Relaxed crystal structures

Bi2S3 (Pnma), relaxed in r2SCAN+rVV10:
{"group": "Pnma", "cell": {"a": 7.54, "b": 3.998, "c": 15.841}, "sites": [["Bi", "4c", 0.773, 0.25, 0.554], ["Bi", "4c", 0.181, 0.25, 0.1884], ["S", "4c", -0.0003, 0.25, 0.3981], ["S", "4c", 0.1484, 0.25, 0.7792], ["S", "4c", 0.872, 0.25, 0.9375]]}

BiS (C2/m), relaxed in r2SCAN+rVV10:
{"group": "C2/m", "cell": {"a": 14.389, "b": 3.941, "c": 3.972, "beta": 103.68}, "sites": [["Bi", "4i", 0.1126, 0, 0.117], ["S", "4i", 0.6406, 0, 0.6795]]}

Bi2S3 (C2/c), relaxed in r2SCAN+rVV10:
{"group": "C2/c", "cell": {"a": 10.336, "b": 7.411, "c": 10.533, "beta": 140.38}, "sites": [["Bi", "8f", 0.2197, 0.0963, 0.7933], ["S", "8f", 0.5461, 0.2917, 0.9527], ["S", "4e", 0, 0.6598, 0.25]]}

Bi2CdS4 (I-42d), relaxed in r2SCAN+rVV10:
{"group": "I-42d", "cell": {"a": 9.446, "c": 8.131}, "sites": [["Cd", "4a", 0, 0, 0], ["Bi", "8d", 0.7146, 0.25, 0.125], ["S", "16e", 0.044, 0.7539, 0.3592]]}

CaBi2S4 (I-42d), relaxed in r2SCAN+rVV10:
{"group": "I-42d", "cell": {"a": 8.73, "c": 8.856}, "sites": [["Ca", "4a", 0, 0, 0], ["Bi", "8d", 0.5469, 0.25, 0.125], ["S", "16e", 0.0495, 0.8121, 0.3137]]}

Bi2S3 (Pnma), relaxed in PBEsol:
{"group": "Pnma", "cell": {"a": 7.486, "b": 3.96, "c": 15.687}, "sites": [["Bi", "4c", 0.7775, 0.25, 0.5518], ["Bi", "4c", 0.1634, 0.25, 0.1911], ["S", "4c", -0.0027, 0.25, 0.3957], ["S", "4c", 0.1506, 0.25, 0.7799], ["S", "4c", 0.8766, 0.25, 0.936]]}

Bi2S3 (Pnma), relaxed in PBEsol:
{"group": "Pnma", "cell": {"a": 11.179, "b": 3.965, "c": 10.945}, "sites": [["Bi", "4c", 0.5085, 0.25, 0.1754], ["Bi", "4c", 0.6653, 0.75, 0.4695], ["S", "4c", 0.623, 0.75, 0.0566], ["S", "4c", 0.7174, 0.25, 0.3059], ["S", "4c", 0.4507, 0.75, 0.3705]]}

Bi4S3 (R3m), relaxed in r2SCAN+rVV10:
{"group": "R3m", "cell": {"a": 10.168, "c": 7.28}, "sites": [["Bi", "9b", 0.1006, 0.8994, 0], ["Bi", "3a", 0, 0, 0.5166], ["S", "9b", 0.1258, 0.8742, 0.3455]]}
